Relaxed structures from a DFT study of the etch step (*O)3Si(SH) + HCl(g) → (*O)3SiCl + H2S(g) (HCl replacing SH) on α-cristobalite SiO2(101) with 4.9 single silanols per nm²

They can include metastable forms, forms that only their symmetry keeps from distorting, and reference structures, such as a clean host or a free molecule. Many lattices were held, and may come from another functional. Learned potentials proposed many of the starting structures, and made any amorphous part.

A slab (1 Cl, 17 H, 63 O, 1 S and 32 Si atoms), relaxed in r2SCAN+rVV10 with the first 40 atoms held:
114
Lattice="12.8567 0 0 -2.0524 12.6918 0 0 0 25" pbc="T T F"
H 7.08 2.814 6
H 3.353 5.987 6
H -0.375 9.16 6
H 8.755 12.333 6
H 1.73 0.184 6.474
H 10.859 3.357 6.474
H 7.132 6.53 6.474
H 3.405 9.703 6.474
O 5.86 1.102 7.332
O 2.133 4.275 7.332
O 11.262 7.448 7.332
O 7.535 10.621 7.332
Si 6.589 2.542 7.355
Si 2.862 5.715 7.355
Si -0.866 8.888 7.355
Si 8.264 12.061 7.355
Si 2.254 0.295 7.843
O 9.267 0.518 7.774
Si 11.383 3.467 7.843
O 5.539 3.691 7.774
Si 7.656 6.64 7.843
O 1.812 6.864 7.774
Si 3.929 9.813 7.843
O 10.941 10.037 7.774
O 0 2.816 7.898
O 9.129 5.989 7.898
O 5.402 9.162 7.898
O 1.675 12.335 7.898
Si 5.232 0.017 8.345
O 2.383 1.84 8.29
Si 1.505 3.19 8.345
O 11.512 5.013 8.29
Si 10.634 6.363 8.345
O 7.785 8.186 8.29
Si 6.907 9.536 8.345
O 4.058 11.358 8.29
O 7.806 2.577 8.414
O 4.078 5.75 8.414
O 0.351 8.923 8.414
O 9.481 12.096 8.414
Si 9.107 1.722 8.849
Si 5.375 4.893 8.84
O 10.409 2.676 8.868
O 6.681 5.846 8.866
Si 1.654 8.064 8.851
O 2.952 9.027 8.865
Si 10.778 11.238 8.851
O -0.772 12.188 8.868
O 5.234 0.659 9.82
O 1.557 3.815 9.837
O 10.67 6.958 9.845
O 6.91 10.201 9.825
O 8.929 1.139 10.348
O 5.137 4.294 10.31
O 1.499 7.47 10.345
O 10.558 10.653 10.342
O 5.566 8.468 11.228
Si 4.592 0.404 11.274
O 0.191 2.105 11.251
Si 0.95 3.538 11.307
Si 10.087 6.707 11.327
Si 6.318 9.895 11.292
O 1.766 11.676 11.267
O 9.296 5.3 11.374
O 3.62 1.615 11.669
O -0.088 4.725 11.672
O 9.063 7.912 11.661
Si 5.729 4.468 11.801
O 5.265 11.039 11.762
Si 9.495 1.32 11.855
O 7.185 3.775 11.87
Si 2.026 7.667 11.866
Si -1.742 10.812 11.854
O 10.963 0.688 12.025
O -0.283 10.131 11.988
O 3.505 7.054 12.083
O 5.92 6.034 12.172
O 2.134 9.237 12.241
O 5.819 0.387 12.325
O 9.572 2.862 12.305
Si 5.06 7.388 12.334
Si 1.234 10.576 12.328
O -1.575 12.365 12.265
Si 12.5 1.055 12.357
Si 8.661 4.198 12.37
O 11.275 6.738 12.419
O 7.511 9.92 12.381
O 2.09 3.536 12.451
Si 5.097 12.323 12.733
O 8.496 0.477 12.82
Si 3.455 2.746 12.836
O 4.703 3.771 12.815
Si -0.257 5.877 12.807
O 0.999 6.896 12.837
Si 8.82 9.057 12.774
O 10.095 10.048 12.856
O -0.248 1.708 13.842
O 5.304 8.025 13.819
O 1.408 11.278 13.781
O 8.66 4.837 13.865
H 6.211 7.943 14.151
O 8.441 8.385 14.211
H 0.626 1.73 14.253
O 3.281 2.101 14.3
O -0.398 5.242 14.285
H -0.695 4.33 14.356
H 5.216 10.18 14.446
H 8.919 7.589 14.469
H 8.263 4.284 14.551
H 1.081 10.84 14.57
H 4.132 1.856 14.729
S 4.704 11.424 14.734
Cl 6.395 1.539 15.104
H 5.817 11.872 15.334

A slab (1 Cl, 17 H, 63 O, 1 S and 32 Si atoms), relaxed in r2SCAN+rVV10 with the first 40 atoms held:
114
Lattice="12.8567 0 0 -2.0524 12.6918 0 0 0 25" pbc="T T F"
H 7.08 2.814 6
H 3.353 5.987 6
H -0.375 9.16 6
H 8.755 12.333 6
H 1.73 0.184 6.474
H 10.859 3.357 6.474
H 7.132 6.53 6.474
H 3.405 9.703 6.474
O 5.86 1.102 7.332
O 2.133 4.275 7.332
O 11.262 7.448 7.332
O 7.535 10.621 7.332
Si 6.589 2.542 7.355
Si 2.862 5.715 7.355
Si -0.866 8.888 7.355
Si 8.264 12.061 7.355
Si 2.254 0.295 7.843
O 9.267 0.518 7.774
Si 11.383 3.467 7.843
O 5.539 3.691 7.774
Si 7.656 6.64 7.843
O 1.812 6.864 7.774
Si 3.929 9.813 7.843
O 10.941 10.037 7.774
O 0 2.816 7.898
O 9.129 5.989 7.898
O 5.402 9.162 7.898
O 1.675 12.335 7.898
Si 5.232 0.017 8.345
O 2.383 1.84 8.29
Si 1.505 3.19 8.345
O 11.512 5.013 8.29
Si 10.634 6.363 8.345
O 7.785 8.186 8.29
Si 6.907 9.536 8.345
O 4.058 11.358 8.29
O 7.806 2.577 8.414
O 4.078 5.75 8.414
O 0.351 8.923 8.414
O 9.481 12.096 8.414
Si 9.107 1.721 8.847
Si 5.374 4.889 8.837
Si 10.777 11.238 8.849
O 10.409 2.678 8.866
O 6.679 5.844 8.868
Si 1.656 8.065 8.852
O 2.953 9.027 8.866
O -0.772 12.188 8.868
O 5.247 0.643 9.827
O 1.565 3.84 9.823
O 10.684 6.963 9.842
O 6.865 10.205 9.829
O 8.935 1.136 10.339
O 5.136 4.257 10.299
O 10.552 10.649 10.338
O 1.511 7.478 10.352
O 0.296 2.065 11.234
Si 4.633 0.361 11.287
Si 0.98 3.531 11.292
O 9.329 5.251 11.313
Si 10.093 6.677 11.314
O 5.534 8.51 11.273
Si 6.279 9.96 11.321
O 1.782 11.643 11.273
O 3.637 1.571 11.67
O -0.094 4.675 11.679
O 9.052 7.861 11.664
Si 9.528 1.261 11.838
Si 5.751 4.434 11.778
Si -1.736 10.778 11.846
O 11.03 0.693 11.949
O 7.212 3.756 11.86
Si 2.028 7.649 11.878
O 5.265 11.09 11.86
O -0.277 10.089 11.95
O 5.924 6.009 12.104
O 3.508 7.035 12.109
Si 12.553 1.031 12.33
O 9.578 2.807 12.319
Si 8.703 4.163 12.33
Si 5.072 7.36 12.31
O 2.132 9.21 12.298
Si 1.227 10.553 12.326
O -1.545 12.323 12.282
O 5.823 0.356 12.363
O 2.15 3.58 12.407
O 11.272 6.698 12.417
O 7.521 9.909 12.364
O 8.615 0.347 12.787
Si 3.471 2.73 12.793
O 4.76 3.709 12.821
Si -0.26 5.838 12.804
O 0.998 6.855 12.829
Si 8.811 9.032 12.752
O 10.108 9.998 12.842
Si 5.101 12.363 12.965
O -0.203 1.706 13.81
O 8.73 4.86 13.805
O 5.37 7.883 13.841
O 1.335 11.268 13.784
H 6.308 7.855 14.097
H 0.672 1.711 14.219
O 8.421 8.353 14.191
H 4.956 9.579 14.204
O 3.188 2.106 14.263
H -0.629 4.262 14.329
O -0.404 5.197 14.281
H 8.912 7.56 14.435
H 8.487 4.294 14.545
H 1.071 10.769 14.56
S 4.556 10.821 14.644
H 3.916 1.613 14.663
Cl 6.865 0.998 14.854
H 5.648 11.037 15.391

A slab (1 Cl, 17 H, 63 O, 1 S and 32 Si atoms), relaxed in r2SCAN+rVV10 with the first 40 atoms held:
114
Lattice="12.8567 0 0 -2.0524 12.6918 0 0 0 25" pbc="T T F"
H 7.08 2.814 6
H 3.353 5.987 6
H -0.375 9.16 6
H 8.755 12.333 6
H 1.73 0.184 6.474
H 10.859 3.357 6.474
H 7.132 6.53 6.474
H 3.405 9.703 6.474
O 5.86 1.102 7.332
O 2.133 4.275 7.332
O 11.262 7.448 7.332
O 7.535 10.621 7.332
Si 6.589 2.542 7.355
Si 2.862 5.715 7.355
Si -0.866 8.888 7.355
Si 8.264 12.061 7.355
Si 2.254 0.295 7.843
O 9.267 0.518 7.774
Si 11.383 3.467 7.843
O 5.539 3.691 7.774
Si 7.656 6.64 7.843
O 1.812 6.864 7.774
Si 3.929 9.813 7.843
O 10.941 10.037 7.774
O 0 2.816 7.898
O 9.129 5.989 7.898
O 5.402 9.162 7.898
O 1.675 12.335 7.898
Si 5.232 0.017 8.345
O 2.383 1.84 8.29
Si 1.505 3.19 8.345
O 11.512 5.013 8.29
Si 10.634 6.363 8.345
O 7.785 8.186 8.29
Si 6.907 9.536 8.345
O 4.058 11.358 8.29
O 7.806 2.577 8.414
O 4.078 5.75 8.414
O 0.351 8.923 8.414
O 9.481 12.096 8.414
Si 9.108 1.721 8.848
Si 5.373 4.89 8.838
Si 10.777 11.238 8.849
O 10.409 2.679 8.866
O 6.679 5.844 8.868
Si 1.655 8.065 8.852
O 2.953 9.027 8.866
O -0.772 12.188 8.868
O 5.246 0.641 9.828
O 1.566 3.842 9.821
O 10.685 6.961 9.843
O 6.865 10.206 9.829
O 8.94 1.138 10.341
O 5.134 4.259 10.3
O 10.549 10.651 10.338
O 1.508 7.478 10.352
O 0.298 2.062 11.228
Si 4.632 0.359 11.288
Si 0.978 3.53 11.288
O 9.328 5.25 11.316
Si 10.093 6.675 11.314
O 5.535 8.509 11.269
Si 6.279 9.959 11.32
O 1.781 11.64 11.275
O 3.634 1.569 11.67
O -0.099 4.672 11.673
O 9.051 7.86 11.66
Si 9.527 1.263 11.844
Si 5.748 4.436 11.781
Si -1.738 10.777 11.847
O 7.208 3.759 11.863
Si 2.024 7.645 11.878
O -0.279 10.088 11.949
O 5.264 11.087 11.863
O 11.03 0.701 11.962
O 5.921 6.01 12.111
O 3.506 7.035 12.106
Si 12.558 1.033 12.331
O 9.571 2.808 12.328
Si 8.7 4.165 12.336
Si 5.069 7.363 12.309
O 2.125 9.207 12.302
Si 1.224 10.551 12.328
O -1.548 12.322 12.285
O 5.821 0.354 12.364
O 2.147 3.582 12.404
O 11.272 6.698 12.418
O 7.521 9.907 12.363
O 8.614 0.343 12.787
Si 3.466 2.73 12.791
O 4.756 3.707 12.822
Si -0.264 5.831 12.802
O 0.997 6.846 12.828
Si 8.81 9.028 12.751
O 10.106 9.996 12.842
Si 5.099 12.362 12.967
O -0.18 1.716 13.807
O 8.722 4.867 13.808
O 5.365 7.893 13.839
O 1.33 11.269 13.786
H 6.303 7.866 14.094
H 0.7 1.708 14.209
O 8.419 8.344 14.186
H 4.947 9.584 14.202
O 3.173 2.105 14.26
H -0.568 4.23 14.315
O -0.419 5.181 14.273
H 8.89 7.533 14.413
H 8.505 4.297 14.552
H 1.072 10.766 14.562
S 4.546 10.826 14.644
H 3.891 1.595 14.656
Cl 6.864 1.004 14.852
H 5.635 11.039 15.397

A slab (1 Cl, 17 H, 63 O, 1 S and 32 Si atoms), relaxed in r2SCAN+rVV10 with the first 40 atoms held:
114
Lattice="12.8567 0 0 -2.0524 12.6918 0 0 0 25" pbc="T T F"
H 7.08 2.814 6
H 3.353 5.987 6
H -0.375 9.16 6
H 8.755 12.333 6
H 1.73 0.184 6.474
H 10.859 3.357 6.474
H 7.132 6.53 6.474
H 3.405 9.703 6.474
O 5.86 1.102 7.332
O 2.133 4.275 7.332
O 11.262 7.448 7.332
O 7.535 10.621 7.332
Si 6.589 2.542 7.355
Si 2.862 5.715 7.355
Si -0.866 8.888 7.355
Si 8.264 12.061 7.355
Si 2.254 0.295 7.843
O 9.267 0.518 7.774
Si 11.383 3.467 7.843
O 5.539 3.691 7.774
Si 7.656 6.64 7.843
O 1.812 6.864 7.774
Si 3.929 9.813 7.843
O 10.941 10.037 7.774
O 0 2.816 7.898
O 9.129 5.989 7.898
O 5.402 9.162 7.898
O 1.675 12.335 7.898
Si 5.232 0.017 8.345
O 2.383 1.84 8.29
Si 1.505 3.19 8.345
O 11.512 5.013 8.29
Si 10.634 6.363 8.345
O 7.785 8.186 8.29
Si 6.907 9.536 8.345
O 4.058 11.358 8.29
O 7.806 2.577 8.414
O 4.078 5.75 8.414
O 0.351 8.923 8.414
O 9.481 12.096 8.414
Si 9.109 1.723 8.848
Si 5.373 4.89 8.85
O 10.409 2.679 8.866
O 6.68 5.843 8.868
Si 1.651 8.065 8.852
O 2.955 9.021 8.867
Si 10.777 11.238 8.852
O -0.772 12.188 8.867
O 5.283 0.639 9.832
O 1.541 3.838 9.82
O 10.68 6.98 9.835
O 6.907 10.158 9.837
O 5.137 4.297 10.333
O 1.456 7.492 10.348
O 10.542 10.673 10.346
O 8.937 1.166 10.355
O 0.148 2.125 11.223
O 1.788 11.656 11.25
Si 4.625 0.376 11.277
Si 0.899 3.562 11.27
O 9.195 5.351 11.261
Si 10.036 6.738 11.291
O 5.536 8.483 11.331
Si 6.305 9.907 11.312
O 3.6 1.576 11.605
O -0.14 4.741 11.631
O 9.035 7.96 11.619
O 5.284 11.11 11.684
Si 9.446 1.379 11.877
Si 5.664 4.467 11.853
Si 1.952 7.677 11.878
Si 11.09 10.843 11.86
O 7.139 3.819 11.988
O -0.297 10.191 11.975
O 10.913 0.758 12.108
O 3.424 7.044 12.079
O 9.54 2.936 12.303
Si 8.646 4.282 12.339
O 5.804 6.025 12.25
O 2.076 9.235 12.296
Si 1.22 10.605 12.348
O -1.626 12.402 12.271
O 5.789 0.399 12.409
Si 12.467 1.1 12.365
O 2.07 3.581 12.385
O 11.187 6.711 12.422
Si 4.963 7.398 12.396
O 7.496 9.95 12.4
O 8.394 0.602 12.828
Si 3.37 2.696 12.755
O 4.655 3.678 12.843
Si -0.333 5.866 12.79
O 0.912 6.899 12.834
Si 8.805 9.074 12.772
Si 5.087 12.287 12.773
O 10.079 10.067 12.856
O -0.189 1.801 13.824
O 8.76 5.029 13.785
O 1.355 11.335 13.793
O 5.071 7.98 13.91
H 0.716 1.796 14.17
O 3.018 1.959 14.163
O -0.496 5.167 14.239
H 5.951 8.2 14.241
O 8.464 8.352 14.188
H 3.346 1.057 14.276
H -0.514 4.203 14.263
H 8.824 7.467 14.322
H 1.572 10.734 14.535
H 8.774 4.486 14.577
Cl 4.883 11.495 14.631
H 3.238 8.642 15.053
S 2.171 8.912 15.832
H 2.911 9.649 16.674

A slab (1 Cl, 17 H, 63 O, 1 S and 32 Si atoms), relaxed in r2SCAN+rVV10 with the first 40 atoms held:
114
Lattice="12.8567 0 0 -2.0524 12.6918 0 0 0 25" pbc="T T F"
H 7.08 2.814 6
H 3.353 5.987 6
H -0.375 9.16 6
H 8.755 12.333 6
H 1.73 0.184 6.474
H 10.859 3.357 6.474
H 7.132 6.53 6.474
H 3.405 9.703 6.474
O 5.86 1.102 7.332
O 2.133 4.275 7.332
O 11.262 7.448 7.332
O 7.535 10.621 7.332
Si 6.589 2.542 7.355
Si 2.862 5.715 7.355
Si -0.866 8.888 7.355
Si 8.264 12.061 7.355
Si 2.254 0.295 7.843
O 9.267 0.518 7.774
Si 11.383 3.467 7.843
O 5.539 3.691 7.774
Si 7.656 6.64 7.843
O 1.812 6.864 7.774
Si 3.929 9.813 7.843
O 10.941 10.037 7.774
O 0 2.816 7.898
O 9.129 5.989 7.898
O 5.402 9.162 7.898
O 1.675 12.335 7.898
Si 5.232 0.017 8.345
O 2.383 1.84 8.29
Si 1.505 3.19 8.345
O 11.512 5.013 8.29
Si 10.634 6.363 8.345
O 7.785 8.186 8.29
Si 6.907 9.536 8.345
O 4.058 11.358 8.29
O 7.806 2.577 8.414
O 4.078 5.75 8.414
O 0.351 8.923 8.414
O 9.481 12.096 8.414
Si 9.108 1.722 8.848
O 10.41 2.677 8.865
Si 5.379 4.892 8.852
O 6.68 5.849 8.865
Si 1.649 8.065 8.856
O 2.953 9.02 8.867
Si 10.777 11.238 8.851
O -0.772 12.189 8.867
O 5.264 0.633 9.836
O 1.54 3.82 9.831
O 10.669 7.018 9.816
O 6.899 10.169 9.832
O 8.93 1.15 10.349
O 5.2 4.298 10.344
O 10.538 10.674 10.344
O 1.444 7.499 10.355
O 0.116 2.115 11.229
O 9.206 5.34 11.196
Si 4.597 0.391 11.279
Si 0.881 3.544 11.273
Si 9.994 6.755 11.252
O 5.47 8.529 11.311
Si 6.267 9.935 11.299
O 1.751 11.671 11.277
O 3.585 1.608 11.599
O -0.15 4.738 11.618
O 8.975 7.955 11.596
O 5.264 11.158 11.657
Si 9.439 1.381 11.868
Si 5.693 4.52 11.873
Si 1.932 7.673 11.893
Si 11.061 10.833 11.867
O -0.326 10.186 12.003
O 10.893 0.732 12.112
O 7.166 3.906 12.115
O 3.402 7.046 12.089
O 9.571 2.946 12.239
O 5.801 6.087 12.232
O 2.045 9.232 12.313
O -1.641 12.39 12.292
O 5.755 0.411 12.416
Si 12.443 1.086 12.372
O 2.03 3.542 12.414
Si 8.708 4.309 12.351
O 11.157 6.751 12.375
Si 4.935 7.443 12.399
O 7.455 9.959 12.393
Si 1.192 10.598 12.365
Si -0.389 5.88 12.747
O 8.374 0.636 12.833
Si 3.386 2.728 12.758
O 4.646 3.735 12.828
O 0.888 6.867 12.833
Si 8.754 9.066 12.758
O 10.036 10.052 12.842
Si 5.069 12.314 12.775
O -0.213 1.783 13.833
O 8.93 5.015 13.803
O 5.05 8.032 13.9
O 1.377 11.207 13.862
H 1.083 12.11 14.031
H 0.668 1.716 14.223
O 3.12 1.976 14.177
H 9.832 4.969 14.155
O -0.763 5.174 14.167
H 5.927 8.243 14.243
O 8.417 8.34 14.17
H -0.38 4.307 14.346
H 8.694 7.422 14.279
H 3.712 10.97 14.52
S 4.924 11.52 14.743
H 3.86 1.941 14.811
H 6.167 0.654 15.527
Cl 5.693 1.792 16.024

A slab (1 Cl, 17 H, 63 O, 1 S and 32 Si atoms), relaxed in r2SCAN+rVV10 with the first 40 atoms held:
114
Lattice="12.8567 0 0 -2.0524 12.6918 0 0 0 25" pbc="T T F"
H 7.08 2.814 6
H 3.353 5.987 6
H -0.375 9.16 6
H 8.755 12.333 6
H 1.73 0.184 6.474
H 10.859 3.357 6.474
H 7.132 6.53 6.474
H 3.405 9.703 6.474
O 5.86 1.102 7.332
O 2.133 4.275 7.332
O 11.262 7.448 7.332
O 7.535 10.621 7.332
Si 6.589 2.542 7.355
Si 2.862 5.715 7.355
Si -0.866 8.888 7.355
Si 8.264 12.061 7.355
Si 2.254 0.295 7.843
O 9.267 0.518 7.774
Si 11.383 3.467 7.843
O 5.539 3.691 7.774
Si 7.656 6.64 7.843
O 1.812 6.864 7.774
Si 3.929 9.813 7.843
O 10.941 10.037 7.774
O 0 2.816 7.898
O 9.129 5.989 7.898
O 5.402 9.162 7.898
O 1.675 12.335 7.898
Si 5.232 0.017 8.345
O 2.383 1.84 8.29
Si 1.505 3.19 8.345
O 11.512 5.013 8.29
Si 10.634 6.363 8.345
O 7.785 8.186 8.29
Si 6.907 9.536 8.345
O 4.058 11.358 8.29
O 7.806 2.577 8.414
O 4.078 5.75 8.414
O 0.351 8.923 8.414
O 9.481 12.096 8.414
Si 9.11 1.722 8.849
O 10.41 2.679 8.865
Si 5.378 4.891 8.854
O 6.68 5.849 8.865
Si 1.649 8.065 8.853
O 2.953 9.02 8.867
Si 10.777 11.237 8.85
O -0.772 12.188 8.868
O 5.239 0.625 9.847
O 1.534 3.848 9.812
O 10.676 7.019 9.815
O 6.911 10.169 9.831
O 5.197 4.304 10.349
O 1.44 7.492 10.35
O 10.539 10.66 10.339
O 8.951 1.154 10.353
O 0.16 2.117 11.221
O 9.2 5.35 11.19
Si 9.997 6.758 11.248
Si 4.61 0.393 11.317
Si 0.886 3.566 11.256
O 5.47 8.524 11.291
Si 6.276 9.927 11.291
O 1.778 11.664 11.324
O -0.176 4.734 11.6
O 8.98 7.961 11.587
O 5.277 11.152 11.649
O 3.604 1.603 11.676
Si 9.464 1.398 11.871
Si 5.69 4.519 11.88
Si 1.927 7.657 11.886
Si 11.061 10.828 11.862
O -0.331 10.165 12.007
O 10.924 0.77 12.13
O 7.167 3.909 12.114
O 3.403 7.041 12.082
O 9.578 2.964 12.238
O 5.805 6.088 12.239
Si 8.706 4.319 12.346
O 2.035 9.213 12.319
O -1.637 12.384 12.267
O 5.795 0.412 12.426
Si 12.484 1.098 12.373
O 2.058 3.629 12.361
O 11.153 6.75 12.381
Si 4.935 7.441 12.383
O 7.454 9.945 12.394
Si 1.184 10.587 12.375
Si -0.396 5.867 12.74
O 8.399 0.647 12.83
Si 3.362 2.768 12.784
O 4.656 3.738 12.847
O 0.887 6.849 12.828
Si 8.758 9.062 12.757
O 10.036 10.053 12.845
Si 5.108 12.309 12.77
O -0.125 1.79 13.826
O 8.926 5.029 13.799
O 1.334 11.305 13.824
O 5.053 8.06 13.878
H 0.791 1.776 14.149
O 2.934 2.156 14.22
H 9.829 4.976 14.151
O -0.764 5.157 14.159
H 5.942 8.212 14.226
O 8.428 8.32 14.164
H -0.377 4.291 14.337
H 8.692 7.395 14.251
H 4.233 10.445 14.353
H 1.013 10.872 14.619
H 3.541 1.608 14.745
S 5.053 11.449 14.718
H 3.497 12.601 15.66
Cl 4.651 0.566 16.379

A slab (1 Cl, 17 H, 63 O, 1 S and 32 Si atoms), relaxed in r2SCAN+rVV10 with the first 40 atoms held:
114
Lattice="12.8567 0 0 -2.0524 12.6918 0 0 0 25" pbc="T T F"
H 7.08 2.814 6
H 3.353 5.987 6
H -0.375 9.16 6
H 8.755 12.333 6
H 1.73 0.184 6.474
H 10.859 3.357 6.474
H 7.132 6.53 6.474
H 3.405 9.703 6.474
O 5.86 1.102 7.332
O 2.133 4.275 7.332
O 11.262 7.448 7.332
O 7.535 10.621 7.332
Si 6.589 2.542 7.355
Si 2.862 5.715 7.355
Si -0.866 8.888 7.355
Si 8.264 12.061 7.355
Si 2.254 0.295 7.843
O 9.267 0.518 7.774
Si 11.383 3.467 7.843
O 5.539 3.691 7.774
Si 7.656 6.64 7.843
O 1.812 6.864 7.774
Si 3.929 9.813 7.843
O 10.941 10.037 7.774
O 0 2.816 7.898
O 9.129 5.989 7.898
O 5.402 9.162 7.898
O 1.675 12.335 7.898
Si 5.232 0.017 8.345
O 2.383 1.84 8.29
Si 1.505 3.19 8.345
O 11.512 5.013 8.29
Si 10.634 6.363 8.345
O 7.785 8.186 8.29
Si 6.907 9.536 8.345
O 4.058 11.358 8.29
O 7.806 2.577 8.414
O 4.078 5.75 8.414
O 0.351 8.923 8.414
O 9.481 12.096 8.414
Si 9.11 1.723 8.847
Si 10.778 11.237 8.85
O 10.41 2.68 8.865
Si 5.378 4.891 8.855
O 6.68 5.849 8.865
Si 1.648 8.064 8.853
O 2.953 9.019 8.868
O -0.772 12.189 8.868
O 5.241 0.629 9.845
O 1.535 3.851 9.811
O 10.673 7.021 9.815
O 6.907 10.163 9.834
O 5.199 4.298 10.348
O 1.433 7.483 10.344
O 10.545 10.661 10.34
O 8.954 1.151 10.351
O 0.162 2.123 11.22
O 9.199 5.356 11.194
Si 4.611 0.395 11.314
Si 0.887 3.572 11.254
Si 9.998 6.764 11.25
O 5.478 8.529 11.321
Si 6.281 9.931 11.302
O 1.783 11.665 11.317
O -0.176 4.738 11.599
O 8.984 7.968 11.593
O 3.604 1.602 11.677
O 5.284 11.16 11.655
Si 9.473 1.4 11.865
Si 5.693 4.517 11.878
Si 1.932 7.648 11.877
Si 11.075 10.833 11.859
O -0.319 10.169 12.004
O 10.931 0.77 12.131
O 7.17 3.905 12.114
O 3.405 7.022 12.056
O 9.584 2.967 12.229
O 5.809 6.086 12.232
Si 8.709 4.32 12.345
O 2.045 9.205 12.301
O -1.625 12.39 12.26
O 5.797 0.415 12.424
Si 12.492 1.101 12.371
O 2.061 3.633 12.358
O 11.155 6.754 12.38
Si 4.929 7.433 12.393
O 7.466 9.96 12.399
Si 1.201 10.58 12.369
Si -0.394 5.871 12.739
O 8.41 0.65 12.832
Si 3.363 2.77 12.782
O 4.66 3.735 12.847
O 0.891 6.848 12.827
Si 8.771 9.074 12.761
O 10.048 10.065 12.845
Si 5.112 12.32 12.769
O -0.12 1.79 13.827
O 8.93 5.019 13.803
O 1.361 11.296 13.817
O 5.003 8.014 13.9
H 0.797 1.78 14.147
H 9.837 4.983 14.142
O 2.929 2.161 14.218
O -0.764 5.159 14.158
H 5.862 8.279 14.249
O 8.456 8.345 14.177
H -0.374 4.294 14.334
H 8.686 7.411 14.258
H 1.148 10.817 14.621
H 3.527 1.604 14.744
S 4.982 11.424 14.709
H 5.929 12.23 15.213
H 3.41 12.547 15.639
Cl 4.604 0.532 16.387

A slab (1 Cl, 17 H, 63 O, 1 S and 32 Si atoms), relaxed in r2SCAN+rVV10 with the first 40 atoms held:
114
Lattice="12.8567 0 0 -2.0524 12.6918 0 0 0 25" pbc="T T F"
H 7.08 2.814 6
H 3.353 5.987 6
H -0.375 9.16 6
H 8.755 12.333 6
H 1.73 0.184 6.474
H 10.859 3.357 6.474
H 7.132 6.53 6.474
H 3.405 9.703 6.474
O 5.86 1.102 7.332
O 2.133 4.275 7.332
O 11.262 7.448 7.332
O 7.535 10.621 7.332
Si 6.589 2.542 7.355
Si 2.862 5.715 7.355
Si -0.866 8.888 7.355
Si 8.264 12.061 7.355
Si 2.254 0.295 7.843
O 9.267 0.518 7.774
Si 11.383 3.467 7.843
O 5.539 3.691 7.774
Si 7.656 6.64 7.843
O 1.812 6.864 7.774
Si 3.929 9.813 7.843
O 10.941 10.037 7.774
O 0 2.816 7.898
O 9.129 5.989 7.898
O 5.402 9.162 7.898
O 1.675 12.335 7.898
Si 5.232 0.017 8.345
O 2.383 1.84 8.29
Si 1.505 3.19 8.345
O 11.512 5.013 8.29
Si 10.634 6.363 8.345
O 7.785 8.186 8.29
Si 6.907 9.536 8.345
O 4.058 11.358 8.29
O 7.806 2.577 8.414
O 4.078 5.75 8.414
O 0.351 8.923 8.414
O 9.481 12.096 8.414
Si 9.111 1.723 8.846
Si 10.773 11.235 8.849
O 10.41 2.68 8.865
Si 5.379 4.892 8.853
O 6.68 5.849 8.865
Si 1.649 8.065 8.856
O 2.953 9.021 8.866
O -0.772 12.185 8.868
O 1.535 3.843 9.816
O 10.678 7.021 9.814
O 6.922 10.178 9.825
O 5.24 0.599 9.862
O 8.951 1.151 10.348
O 5.205 4.302 10.348
O 10.498 10.655 10.328
O 1.456 7.495 10.356
O 0.169 2.111 11.228
O 9.213 5.347 11.189
Si 10.006 6.758 11.249
Si 4.617 0.379 11.338
Si 0.892 3.561 11.262
O 5.477 8.527 11.27
Si 6.288 9.926 11.281
O 1.781 11.661 11.393
O -0.167 4.729 11.613
O 8.981 7.952 11.595
O 5.288 11.151 11.641
O 3.632 1.606 11.693
Si 11.059 10.807 11.838
Si 9.479 1.398 11.86
Si 5.708 4.525 11.874
Si 1.938 7.669 11.895
O -0.338 10.127 11.898
O 10.931 0.755 12.114
O 7.182 3.908 12.111
O 3.418 7.057 12.097
O 9.598 2.962 12.225
O 5.825 6.095 12.226
O -1.627 12.363 12.239
Si 8.723 4.315 12.344
O 2.042 9.223 12.329
Si 12.494 1.074 12.365
O 2.068 3.62 12.367
O 11.164 6.751 12.378
Si 4.955 7.448 12.372
O 7.46 9.945 12.389
Si 1.133 10.562 12.402
O 5.798 0.385 12.464
Si -0.385 5.872 12.744
O 8.404 0.662 12.822
Si 3.383 2.781 12.789
O 4.672 3.756 12.848
O 0.902 6.845 12.828
Si 8.763 9.061 12.757
O 10.046 10.041 12.842
Si 5.135 12.304 12.761
O -0.127 1.748 13.827
O 8.945 5.012 13.802
O 5.119 8.08 13.861
O 0.959 11.119 13.902
H 9.851 4.967 14.146
H 0.775 1.699 14.178
O 2.984 2.177 14.239
O -0.763 5.172 14.166
H 6.023 8.158 14.198
O 8.4 8.33 14.164
H 8.733 7.434 14.299
H -0.346 4.328 14.374
H 4.506 10.302 14.355
H 1.618 11.569 14.442
S 5.17 11.421 14.711
H 3.615 1.649 14.751
H 3.621 12.359 15.584
Cl 4.57 0.171 16.178
